Relaxed surfaces of Nb2MnW6 (P-3m1)

Miller indices refer to the conventional cell with roughly a = 4.5 Å, c = 8.3 Å. A slab's termination, or an adsorbate's site, needn't be the most stable one. Unless it was free, the lattice is the bulk crystal's, which may come from another functional.

A (0001) slab (4 Mn, 8 Nb and 24 W atoms), relaxed in r2SCAN with the first 16 atoms held:
36
Lattice="4.4904 0 0 0 7.7677 0 0 0 30.3307" pbc="T T F"
W 2.245 1.308 11.93
W 0 5.192 11.93
W 0 2.607 12.887
W 2.245 6.49 12.887
W 0 0.016 13.775
W 2.245 3.9 13.775
Nb 2.245 1.311 14.727
Nb 0 5.195 14.727
W 0 2.605 15.604
W 2.245 6.489 15.604
Mn 0 0.02 16.515
Mn 2.245 3.904 16.515
W 2.245 1.319 17.426
W 0 5.203 17.426
Nb 0 2.613 18.302
Nb 2.245 6.497 18.302
W 0 2.608 7.688
W 2.245 6.492 7.688
Mn 0 0.011 8.388
Mn 2.245 3.895 8.388
W 2.245 1.3 8.93
W 0 5.184 8.93
Nb 0 2.598 10.133
Nb 2.245 6.482 10.133
W 0 0.011 11.04
W 2.245 3.895 11.04
W 0 0.026 19.278
W 2.245 3.91 19.278
W 2.245 1.319 20.149
W 0 5.203 20.149
W 0 2.617 21.159
W 2.245 6.501 21.159
W 0 0.028 21.898
W 2.245 3.912 21.898
Nb 2.245 1.322 22.793
Nb 0 5.206 22.793

A (10-13) slab (10 Mn, 20 Nb and 60 W atoms), relaxed in r2SCAN:
90
Lattice="8.9722 0 0 -2.2214 14.2605 0 0 0 23.7971" pbc="T T F"
Nb 0.015 7.918 7.377
Nb 4.501 7.918 7.377
Nb 0.018 14.237 7.359
Nb 4.504 14.237 7.359
W 0.001 1.643 7.497
W 4.487 1.643 7.497
W 2.248 3.171 7.493
W 6.734 3.171 7.493
W 0.006 4.754 7.517
W 4.492 4.754 7.517
W 2.253 6.301 7.527
W 6.739 6.301 7.527
Mn 0.011 11.08 7.48
Mn 4.497 11.08 7.48
W 2.263 12.662 7.52
W 6.75 12.662 7.52
W 2.263 9.436 7.564
W 6.75 9.436 7.564
W 0.002 3.136 9.644
W 4.489 3.136 9.644
W 0.007 6.343 9.618
W 4.493 6.343 9.618
Mn 2.256 7.899 9.646
Mn 6.742 7.899 9.646
W 0.026 9.426 9.642
W 4.512 9.426 9.642
Nb 2.265 11.057 9.636
Nb 6.751 11.057 9.636
W 2.264 14.236 9.625
W 6.75 14.236 9.625
W 2.245 1.579 9.665
W 6.731 1.579 9.665
Nb 2.248 4.756 9.703
Nb 6.734 4.756 9.703
W 0.02 12.682 9.688
W 4.506 12.682 9.688
Nb 0.002 1.587 11.934
Nb 4.488 1.587 11.934
W 2.247 3.138 11.903
W 6.733 3.138 11.903
Mn 0.009 4.727 11.899
Mn 4.495 4.727 11.899
W 2.256 6.315 11.894
W 6.742 6.315 11.894
Nb 0.015 7.866 11.863
Nb 4.502 7.866 11.863
W 2.26 9.478 11.905
W 6.746 9.478 11.905
W 0.019 11.05 11.868
W 4.505 11.05 11.868
W 2.264 12.663 11.93
W 6.75 12.663 11.93
W 0.022 14.236 11.892
W 4.508 14.236 11.892
Nb 2.255 4.697 14.094
Nb 6.742 4.697 14.094
W 2.259 7.874 14.132
W 6.745 7.874 14.132
W 2.262 11.031 14.109
W 6.748 11.031 14.109
W 4.478 0.027 14.155
W 8.964 0.027 14.155
Mn 2.248 1.554 14.151
Mn 6.734 1.554 14.151
W 0.011 3.11 14.179
W 4.497 3.11 14.179
W 0.015 6.317 14.153
W 4.501 6.317 14.153
W 0.019 9.478 14.172
W 4.505 9.478 14.172
Nb 0.017 12.657 14.161
Nb 4.503 12.657 14.161
W 2.24 0.017 16.233
W 6.726 0.017 16.233
W 2.251 3.152 16.27
W 6.737 3.152 16.27
W 0.011 4.699 16.28
W 4.497 4.699 16.28
W 2.256 6.282 16.304
W 6.742 6.282 16.304
W 0.017 7.81 16.3
W 4.503 7.81 16.3
W 0.019 11.052 16.277
W 4.505 11.052 16.277
Mn 2.271 12.633 16.317
Mn 6.757 12.633 16.317
Nb 0.003 1.535 16.42
Nb 4.489 1.535 16.42
Nb 2.264 9.476 16.438
Nb 6.75 9.476 16.438

A (11-20) slab (6 Mn, 12 Nb and 36 W atoms), relaxed in r2SCAN:
54
Lattice="7.7677 0 0 0.0102 8.2135 0 0 0 26.006" pbc="T T F"
Nb 2.568 1.788 7.331
Nb 5.21 6.426 7.331
Mn 0 0 7.421
W 5.154 0.95 7.488
W 7.722 2.8 7.464
W 5.174 3.617 7.478
W 2.604 4.596 7.478
W 0.056 5.413 7.464
W 2.624 7.263 7.488
Mn 3.884 0 9.637
W 1.334 0.932 9.612
Nb 6.478 1.788 9.644
W 3.884 2.73 9.624
W 1.308 3.621 9.626
W 6.47 4.593 9.626
W 3.894 5.484 9.624
Nb 1.3 6.426 9.644
W 6.444 7.282 9.612
Mn 0 0 11.884
W 5.183 0.915 11.888
Nb 2.592 1.786 11.881
W 0.008 2.744 11.886
W 5.182 3.629 11.886
W 2.595 4.584 11.886
W 7.769 5.47 11.886
Nb 5.186 6.427 11.881
W 2.594 7.299 11.888
Mn 3.884 0 14.122
W 1.3 0.915 14.118
Nb 6.476 1.786 14.125
W 3.892 2.744 14.12
W 1.299 3.629 14.12
W 6.479 4.584 14.12
W 3.885 5.47 14.12
Nb 1.302 6.427 14.125
W 6.478 7.299 14.118
Mn 0 0 16.369
W 5.218 0.932 16.394
Nb 2.594 1.788 16.362
W 7.768 2.73 16.382
W 5.192 3.621 16.38
W 2.586 4.593 16.38
W 0.01 5.483 16.382
Nb 5.184 6.425 16.362
W 2.56 7.282 16.394
W 1.27 0.95 18.518
W 3.838 2.8 18.542
W 1.29 3.617 18.527
W 6.488 4.597 18.527
W 3.94 5.414 18.542
W 6.508 7.264 18.518
Mn 3.884 0 18.584
Nb 6.452 1.787 18.675
Nb 1.326 6.426 18.675

A (10-10) slab (4 Mn, 8 Nb and 24 W atoms, net moment 2.3 μB), relaxed in r2SCAN with the first 12 atoms held:
36
Lattice="4.4904 0 0 0 8.2135 0 0 0 29.0232" pbc="T T F"
W 2.245 0.903 12.567
W 2.245 3.62 12.571
Nb 2.245 6.418 12.571
W 0 2.73 13.864
W 0 5.464 13.866
Mn 0 8.204 13.865
Nb 2.245 1.776 15.158
W 2.245 4.574 15.158
W 2.245 7.291 15.162
W 0 0.898 16.45
W 0 3.615 16.455
Nb 0 6.413 16.455
Nb 2.245 1.944 7.402
W 2.245 4.647 7.599
W 2.245 7.49 7.634
Nb 0 6.421 8.64
W 0 0.937 8.659
W 0 3.626 8.692
W 2.245 2.697 9.959
W 2.245 5.459 9.976
Mn 2.245 8.179 9.972
W 0 7.281 11.247
Nb 0 1.775 11.261
W 0 4.572 11.266
Mn 2.245 0.006 17.773
W 2.245 2.746 17.762
W 2.245 5.463 17.758
Nb 0 1.774 19.048
W 0 4.585 19.055
W 0 7.267 19.059
W 2.245 1.005 20.416
W 2.245 3.623 20.353
Nb 2.245 6.407 20.392
W 0 2.682 21.471
W 0 5.262 21.491
Mn 0 8.115 21.565

A (10-11) slab (6 Mn, 12 Nb and 36 W atoms), relaxed in r2SCAN:
54
Lattice="8.9722 0 0 2.2562 9.0849 0 0 0 24.9645" pbc="T T F"
Nb 2.242 1.002 7.573
Nb 6.728 1.002 7.573
W 4.472 4.948 8.082
W 8.958 4.948 8.082
W 2.262 8.711 8.316
W 6.748 8.711 8.316
W 2.242 3.529 8.653
W 6.728 3.529 8.653
Mn 4.502 7.465 9.048
Mn 8.988 7.465 9.048
W 4.486 2.147 9.282
W 8.972 2.147 9.282
W 2.249 5.986 9.532
W 6.735 5.986 9.532
W 2.244 0.814 10.15
W 6.73 0.814 10.15
Nb 4.485 4.701 10.571
Nb 8.971 4.701 10.571
Nb 2.254 8.476 10.89
Nb 6.74 8.476 10.89
W 2.241 3.272 11.275
W 6.727 3.272 11.275
W 4.497 7.158 11.694
W 8.983 7.158 11.694
W 4.484 1.928 12.089
W 8.971 1.928 12.089
Mn 2.248 5.762 12.482
Mn 6.734 5.762 12.482
W 2.241 0.512 12.876
W 6.727 0.512 12.876
W 4.484 4.366 13.27
W 8.97 4.366 13.27
W 2.254 8.252 13.689
W 6.741 8.252 13.689
Nb 2.241 3.049 14.075
Nb 6.727 3.049 14.075
Nb 4.496 6.824 14.394
Nb 8.982 6.824 14.394
W 4.481 1.626 14.815
W 8.967 1.626 14.815
W 2.246 5.538 15.433
W 6.732 5.538 15.433
W 2.239 0.292 15.682
W 6.725 0.292 15.682
Mn 4.479 4.059 15.917
Mn 8.965 4.059 15.917
W 2.253 7.995 16.311
W 6.74 7.995 16.311
W 2.233 2.813 16.649
W 6.719 2.813 16.649
W 4.509 6.576 16.882
W 8.995 6.576 16.882
Nb 4.483 1.438 17.392
Nb 8.97 1.438 17.392

A (10-12) slab (4 Mn, 8 Nb and 24 W atoms, net moment 0.6 μB), relaxed in r2SCAN with the first 14 atoms held:
36
Lattice="4.4904 0 0 0 11.3118 0 0 0 25.7742" pbc="T T F"
W 2.245 3.527 10.823
W 0 1.992 11.151
Nb 2.245 0.41 11.437
W 0 10.196 11.774
Mn 2.245 8.641 12.091
W 0 7.086 12.407
Nb 2.245 5.561 12.744
W 0 3.979 13.03
W 2.245 2.444 13.358
W 0 0.856 13.643
W 2.245 10.634 13.971
Nb 0 9.052 14.257
W 2.245 7.526 14.594
Mn 0 5.971 14.911
W 0 9.184 7.656
W 2.245 7.699 7.817
W 0 6.183 8.114
W 2.245 4.681 8.399
Nb 0 3.051 8.581
W 2.245 1.542 9.032
Mn 0 0.029 9.332
W 2.245 9.778 9.399
Nb 0 8.215 9.962
W 2.245 6.627 10.192
W 0 5.086 10.536
W 2.245 4.49 15.231
Nb 0 2.875 15.556
W 2.245 1.277 15.825
W 0 11.066 16.227
W 2.245 9.511 16.421
W 0 7.966 16.692
Nb 2.245 6.443 17.128
W 0 4.937 17.227
Mn 2.245 3.33 17.642
W 0 1.805 17.916
Nb 2.245 0.266 18.221

A (11-21) slab (10 Mn, 20 Nb and 60 W atoms), relaxed in r2SCAN:
90
Lattice="7.7677 0 0 0.0204 17.0297 0 0 0 25.6087" pbc="T T F"
Mn 3.934 16.489 7.49
W 1.381 0.318 7.846
Nb 6.483 1.077 7.937
W 5.267 8.808 7.89
Nb 2.683 9.582 7.943
W 3.884 2.106 8.22
W 0.018 10.625 8.261
W 1.323 2.862 8.427
W 5.226 11.358 8.442
W 6.515 3.805 8.666
W 2.659 12.295 8.662
W 3.987 4.635 8.846
W 0.123 13.111 8.839
Nb 1.344 5.607 8.946
Nb 5.237 14.116 8.954
W 2.579 14.89 9.22
W 6.476 6.392 9.252
Mn 3.904 7.318 9.574
Mn 0.03 15.825 9.574
W 1.322 8.171 9.79
W 5.225 16.689 9.802
Nb 2.59 0.521 10.056
Nb 6.489 9.03 10.067
W 7.766 1.463 10.285
W 3.891 9.966 10.299
W 5.186 2.307 10.513
W 1.319 10.811 10.517
W 2.588 3.261 10.75
W 6.487 11.761 10.763
W 0.01 4.115 10.965
W 3.903 12.622 10.973
Nb 5.195 5.023 11.219
Nb 1.32 13.53 11.221
W 2.56 5.845 11.426
W 6.46 14.351 11.441
Mn 7.763 6.744 11.704
Mn 3.892 15.258 11.708
W 5.183 7.62 11.988
W 1.315 16.128 11.989
Nb 2.591 8.441 12.207
Nb 6.492 16.962 12.2
W 3.893 0.873 12.46
W 0.023 9.384 12.475
W 1.292 1.721 12.678
W 5.19 10.234 12.688
W 6.483 2.651 12.921
W 2.613 11.165 12.931
W 3.882 3.502 13.134
W 7.78 12.012 13.149
Nb 1.314 4.444 13.402
Nb 5.2 12.953 13.409
W 6.489 5.265 13.621
W 2.609 13.787 13.62
Mn 3.909 6.142 13.905
Mn 0.033 14.657 13.9
W 1.345 7.041 14.183
W 5.233 15.564 14.167
Nb 6.478 7.862 14.389
Nb 2.605 16.385 14.387
W 0.001 0.264 14.635
W 3.894 8.771 14.643
W 5.185 1.124 14.846
W 1.316 9.624 14.859
W 2.586 2.075 15.092
W 6.487 10.579 15.096
W 0.013 2.92 15.309
W 3.906 11.422 15.323
Nb 5.183 3.855 15.542
Nb 1.314 12.364 15.552
W 2.582 4.714 15.818
W 6.467 13.227 15.806
Mn 7.768 5.568 16.034
Mn 3.895 14.091 16.035
W 5.196 6.494 16.357
W 1.346 15.025 16.389
Nb 2.56 7.279 16.663
Nb 6.456 15.8 16.654
W 7.685 8.251 16.763
W 3.802 16.804 16.769
W 1.246 0.591 16.947
W 5.157 9.08 16.943
W 6.446 1.527 17.167
W 2.581 10.023 17.182
W 3.887 2.261 17.348
W 0.021 10.78 17.389
Nb 1.221 3.304 17.666
W 6.405 4.077 17.72
Nb 5.189 11.809 17.672
W 2.524 12.568 17.762
Mn 7.759 13.426 18.119

A (01-16) slab (8 Mn, 16 Nb and 48 W atoms), relaxed in r2SCAN:
72
Lattice="4.4904 0 0 0 24.6986 0 0 0 23.8911" pbc="T T F"
Nb 2.245 22.743 7.443
Mn 2.245 3.577 7.501
Nb 2.245 8.957 7.472
W 2.245 0.74 7.563
W 2.245 14.578 7.617
W 2.245 17.295 7.59
W 2.245 19.979 7.615
W 2.245 6.333 7.67
W 2.245 11.692 7.733
Nb 0 1.851 8.631
W 0 4.698 8.655
Mn 0 7.369 8.731
W 0 10.069 8.715
Nb 0 12.793 8.712
W 0 15.57 8.683
W 0 18.274 8.71
W 0 21.024 8.703
W 0 23.754 8.7
W 2.245 0.003 9.956
W 2.245 2.755 10.011
Nb 2.245 5.536 10.037
W 2.245 8.315 9.978
Mn 2.245 11.032 10.022
W 2.245 13.736 9.984
Nb 2.245 16.488 10.048
W 2.245 19.241 10.015
W 2.245 21.964 10.016
W 0 3.697 11.238
W 0 0.917 11.285
Nb 0 9.195 11.272
W 0 11.907 11.274
Mn 0 14.665 11.258
W 0 17.394 11.281
Nb 0 20.12 11.328
W 0 22.88 11.257
W 0 6.447 11.353
W 2.245 1.819 12.537
W 2.245 7.35 12.606
W 2.245 10.084 12.634
Nb 2.245 12.845 12.564
W 2.245 15.571 12.611
Mn 2.245 18.3 12.634
W 2.245 21.058 12.618
Nb 2.245 23.77 12.619
W 2.245 4.569 12.653
Nb 0 16.477 13.843
Nb 0 2.73 13.854
W 0 5.511 13.879
W 0 8.263 13.935
W 0 11.001 13.875
W 0 13.724 13.877
W 0 19.229 13.908
Mn 0 21.932 13.869
W 0 24.65 13.913
Mn 2.245 0.898 15.16
W 2.245 3.568 15.236
W 2.245 9.211 15.191
W 2.245 11.941 15.189
W 2.245 14.691 15.182
W 2.245 17.395 15.209
Nb 2.245 20.172 15.18
W 2.245 22.896 15.177
Nb 2.245 6.415 15.26
W 0 1.933 16.221
W 0 21.273 16.159
W 0 7.526 16.328
W 0 12.985 16.277
W 0 15.669 16.302
W 0 18.387 16.275
Mn 0 4.689 16.39
Nb 0 10.221 16.448
Nb 0 24.008 16.419

A (01-11) slab (6 Mn, 12 Nb and 36 W atoms), relaxed in r2SCAN with the first 18 atoms held:
54
Lattice="8.9722 0 0 -2.2385 9.0893 0 0 0 24.9366" pbc="T T F"
Nb 2.242 8.583 10.903
Nb 6.728 8.583 10.903
Mn 2.239 1.665 11.31
Mn 6.725 1.665 11.31
Nb -0.003 3.836 11.717
Nb 4.483 3.836 11.717
W 2.239 6.054 12.1
W 6.725 6.054 12.1
W -0.004 8.278 12.481
W 4.483 8.278 12.481
W -0.01 1.395 12.869
W 4.477 1.395 12.869
W 2.24 3.599 13.264
W 6.726 3.599 13.264
W -0.005 5.806 13.652
W 4.481 5.806 13.652
W 2.239 8.03 14.034
W 6.725 8.03 14.034
Nb 0.005 6.9 7.493
Nb 4.491 6.9 7.493
Mn 2.252 9.04 7.826
Mn 6.738 9.04 7.826
Nb 2.259 2.116 8.224
Nb 6.745 2.116 8.224
W 0 4.491 8.704
W 4.486 4.491 8.704
W 2.245 6.561 8.976
W 6.731 6.561 8.976
W 0.004 8.784 9.318
W 4.49 8.784 9.318
W -0.003 1.969 9.684
W 4.483 1.969 9.684
W 2.24 4.14 10.083
W 6.726 4.14 10.083
W -0.002 6.363 10.539
W 4.484 6.363 10.539
Nb 2.234 1.164 14.389
Nb 6.72 1.164 14.389
Mn -0.009 3.337 14.653
Mn 4.477 3.337 14.653
Nb 2.236 5.494 15.273
Nb 6.723 5.494 15.273
W -0.003 7.739 15.608
W 4.483 7.739 15.608
W -0.008 1.037 16.012
W 4.478 1.037 16.012
W 2.237 3.03 16.334
W 6.724 3.03 16.334
W -0.006 4.604 16.55
W 4.48 4.604 16.55
W 2.239 7.849 17.038
W 6.725 7.849 17.038
W 2.236 0.486 17.35
W 6.722 0.486 17.35

A (11-22) slab (6 Mn, 12 Nb and 36 W atoms, net moment 1.2 μB), relaxed in r2SCAN with the first 22 atoms held:
54
Lattice="7.7677 0 0 0.0102 9.3608 0 0 0 26.8188" pbc="T T F"
W 6.48 0.792 11.122
W 5.193 5.852 11.33
W 3.89 1.572 11.549
Nb 2.603 6.621 11.75
Nb 1.301 2.407 12.005
W 0.015 7.457 12.207
W 6.479 3.176 12.426
W 5.192 8.236 12.633
Mn 3.894 3.976 12.863
W 2.607 9.076 13.092
W 1.309 4.775 13.3
W 0.006 0.495 13.519
Nb 6.487 5.544 13.72
Nb 5.185 1.33 13.975
W 3.898 6.38 14.177
W 2.595 2.099 14.396
W 1.308 7.159 14.603
Mn 0.01 2.899 14.833
W 6.49 7.999 15.062
W 5.193 3.698 15.27
W 3.9 8.779 15.489
Nb 2.603 4.467 15.69
W 5.315 8.165 7.622
Nb 2.711 8.775 7.858
Nb 1.339 4.54 8.146
W 0.04 0.267 8.376
W 6.687 5.338 8.643
W 5.213 1.011 8.772
Mn 3.937 6.151 8.93
W 2.607 1.826 9.196
W 1.327 6.92 9.352
W 0.008 2.646 9.543
Nb 6.491 7.723 9.807
Nb 5.182 3.497 9.955
W 3.884 8.558 10.245
W 2.555 4.231 10.401
W 1.314 9.316 10.648
Mn 7.765 5.058 10.884
Nb 1.308 0.272 15.959
W 0.019 5.29 16.162
W 6.464 1.035 16.365
W 5.206 6.071 16.557
Mn 3.886 1.83 16.811
W 2.6 6.935 17.039
W 1.326 2.678 17.329
W 7.772 7.672 17.482
Nb 6.421 3.349 17.73
Nb 5.182 8.589 17.938
W 3.793 4.319 18.093
W 2.508 9.292 18.212
W 1.24 5.042 18.434
Mn 7.761 0.756 18.66
W 6.402 5.838 18.806
W 3.915 6.595 19.198

A (01-13) slab (10 Mn, 20 Nb and 60 W atoms), relaxed in r2SCAN with the first 30 atoms held:
90
Lattice="8.9722 0 0 2.239 14.2688 0 0 0 25.2553" pbc="T T F"
W 2.243 4.758 11.15
W 6.729 4.758 11.15
Mn 0 0 11.151
Mn 4.486 0 11.151
W 4.483 9.511 11.152
W 8.969 9.511 11.152
W 4.487 2.646 11.899
W 8.973 2.646 11.899
W 2.239 7.388 11.914
W 6.725 7.388 11.914
Nb 4.48 12.179 11.866
Nb 8.966 12.179 11.866
W 2.238 0.533 12.641
W 6.724 0.533 12.641
W 2.239 10.06 12.625
W 6.725 10.06 12.625
Nb 4.483 5.269 12.674
Nb 8.97 5.269 12.674
Mn 2.239 3.179 13.389
Mn 6.725 3.179 13.389
W 4.481 7.937 13.387
W 8.967 7.937 13.387
W 2.235 12.69 13.39
W 6.721 12.69 13.39
Nb 4.48 1.089 14.103
Nb 8.966 1.089 14.103
W 2.24 5.825 14.137
W 6.726 5.825 14.137
W 4.477 10.567 14.152
W 8.963 10.567 14.152
Nb 4.49 5.812 7.478
Nb 8.976 5.812 7.478
W 2.245 1.088 7.61
W 6.731 1.088 7.61
W 2.35 10.449 7.652
W 6.836 10.449 7.652
Nb 2.28 13.05 8.121
Nb 6.766 13.05 8.121
W 4.489 8.419 8.195
W 8.975 8.419 8.195
W 2.24 3.612 8.279
W 6.726 3.612 8.279
W 4.494 1.556 8.873
W 8.98 1.556 8.873
W 2.243 6.276 8.888
W 6.729 6.276 8.888
Mn 4.498 11.054 8.888
Mn 8.984 11.054 8.888
W 4.488 4.2 9.634
W 8.974 4.2 9.634
Nb 2.241 8.975 9.64
Nb 6.727 8.975 9.64
W 4.486 13.746 9.571
W 8.972 13.746 9.571
W 4.485 6.88 10.369
W 8.971 6.88 10.369
W 2.24 11.659 10.355
W 6.726 11.659 10.355
Nb 2.247 2.091 10.46
Nb 6.733 2.091 10.46
W 4.476 13.2 14.836
W 8.962 13.2 14.836
W 4.479 3.729 14.945
W 8.965 3.729 14.945
Nb 2.237 8.443 14.893
Nb 6.724 8.443 14.893
Mn 4.482 6.328 15.45
Mn 8.968 6.328 15.45
W 2.233 11.121 15.641
W 6.72 11.121 15.641
W 2.233 1.597 15.701
W 6.719 1.597 15.701
Nb 2.237 4.349 16.435
Nb 6.723 4.349 16.435
W 2.23 13.763 16.381
W 6.717 13.763 16.381
W 4.48 8.752 16.457
W 8.966 8.752 16.457
W 4.483 2.232 16.971
W 8.969 2.232 16.971
W 2.239 6.945 17.067
W 6.725 6.945 17.067
Nb 4.471 11.609 17.121
Nb 8.958 11.609 17.121
W 4.481 5.502 17.517
W 8.967 5.502 17.517
W 2.231 0.044 17.639
W 6.717 0.044 17.639
Mn 2.238 9.537 17.831
Mn 6.724 9.537 17.831
